Relaxed surfaces of TlY2Te4 (R-3m)

Miller indices refer to the conventional cell with roughly a = 4.3 Å, c = 44.1 Å. A slab's termination, or an adsorbate's site, needn't be the most stable one. Unless it was free, the lattice is the bulk crystal's, which may come from another functional.

A (0001) slab (4 Te, 1 Tl and 2 Y atoms), relaxed in r2SCAN+rVV10:
7
Lattice="4.3593 0 0 -2.1797 3.7753 0 0 0 26.7695" pbc="T T F"
Te 0 0 7.648
Y 0 2.517 9.315
Te 2.18 1.258 11.171
Tl 0 0 13.385
Te 0 2.517 15.599
Y 2.18 1.258 17.455
Te 0 0 19.122
